Relaxed structures: I4/mmm In(101) on F-43m CuI(111)B

7 cells of In(101) on 4 of CuI(111)B, with [12-1] along [10-1]; the film is strained by −3.3% and −3.9% in the plane and +5.7% along its normal. The learned potential PET-MAD placed the film on the substrate, for up to three pairs of terminations. DFT then relaxed up to 6 Å on each side of the interface, with the rest of the substrate held and the rest of the film rigid, and the same atoms of each slab alone.

The slab of F-43m CuI(111)B alone (28 Cu and 28 I atoms), relaxed in r2SCAN+rVV10:
56
Lattice="8.4643 0 0 4.2321 7.3303 0 0 0 34.56" pbc="T T F"
I 3.913 0.257 6.835
I 5.96 3.794 6.829
I 8.103 0.19 6.871
I 10.431 3.732 6.863
Cu 6.053 6.266 7.424
Cu 8.178 2.758 7.46
Cu 10.143 6.17 7.466
Cu 6.456 3.603 9.315
Cu 8.577 7.266 9.32
Cu 10.546 3.689 9.406
Cu 4.387 7.247 9.381
I 2.175 1.228 10.389
I 6.403 1.192 10.386
I 4.257 4.837 10.388
I 8.447 4.895 10.402
Cu 2.116 1.222 12.972
Cu 6.348 1.222 12.972
Cu 4.232 4.887 12.972
Cu 8.464 4.887 12.972
I 4.232 2.443 13.836
I 8.464 2.443 13.836
I 6.348 6.109 13.836
I 10.58 6.109 13.836
Cu 4.232 2.443 16.428
Cu 8.464 2.443 16.428
Cu 6.348 6.109 16.428
Cu 10.58 6.109 16.428
I 0 0 17.292
I 4.232 0 17.292
I 2.116 3.665 17.292
I 6.348 3.665 17.292
Cu 0 0 19.883
Cu 4.232 0 19.883
Cu 2.116 3.665 19.883
Cu 6.348 3.665 19.883
I 2.116 1.222 20.747
I 6.348 1.222 20.747
I 4.232 4.887 20.747
I 8.464 4.887 20.747
Cu 2.116 1.222 23.339
Cu 6.348 1.222 23.339
Cu 4.232 4.887 23.339
Cu 8.464 4.887 23.339
I 10.579 6.107 24.139
I 4.239 2.449 24.183
I 8.454 2.447 24.185
I 6.346 6.099 24.184
Cu 2.107 1.221 26.739
Cu 10.584 6.108 26.696
Cu 4.249 2.448 26.819
Cu 8.436 2.455 26.819
Cu 6.352 6.082 26.819
I 6.344 3.665 27.698
I 10.578 3.716 27.725
I 8.51 7.303 27.725
I 12.651 7.302 27.731

The slab of F-43m CuI(111)B alone (28 Cu and 28 I atoms), relaxed in r2SCAN+rVV10:
56
Lattice="8.4643 0 0 4.2321 7.3303 0 0 0 38.4" pbc="T T F"
I 8.477 0.354 7.033
Cu 8.45 0.759 9.45
I 4.232 5.561 10.334
I 8.468 5.685 10.392
I 2.073 1.968 10.479
I 6.387 1.98 10.489
Cu 4.234 0.78 11.325
Cu 10.565 4.437 11.3
Cu 6.373 4.451 11.325
Cu 4.234 4.812 12.794
Cu 8.47 4.799 12.846
Cu 2.168 1.164 12.908
Cu 6.297 1.161 12.911
I 4.232 2.443 13.945
I 8.464 2.443 13.945
I 6.348 6.109 13.945
I 10.58 6.109 13.945
Cu 4.232 2.443 16.537
Cu 8.464 2.443 16.537
Cu 6.348 6.109 16.537
Cu 10.58 6.109 16.537
I 0 0 17.401
I 4.232 0 17.401
I 2.116 3.665 17.401
I 6.348 3.665 17.401
Cu 0 0 19.993
Cu 4.232 0 19.993
Cu 2.116 3.665 19.993
Cu 6.348 3.665 19.993
I 2.116 1.222 20.856
I 6.348 1.222 20.856
I 4.232 4.887 20.856
I 8.464 4.887 20.856
Cu 2.116 1.222 23.448
Cu 6.348 1.222 23.448
Cu 4.232 4.887 23.448
Cu 8.464 4.887 23.448
I 4.232 2.443 24.312
I 8.464 2.443 24.312
I 6.348 6.109 24.312
I 10.58 6.109 24.312
Cu 4.272 2.462 26.893
Cu 8.436 2.459 26.892
Cu 6.351 6.068 26.894
Cu 10.582 6.106 26.985
I 0.032 0.016 27.731
I 4.203 0.017 27.728
I 2.119 3.628 27.731
I 6.354 3.664 27.764
Cu 10.592 4.611 30.091
Cu 9.298 6.854 30.084
Cu 11.886 6.854 30.095
Cu 6.364 3.66 30.336
I 6.356 1.291 31.367
I 4.304 4.847 31.365
I 8.414 4.852 31.365
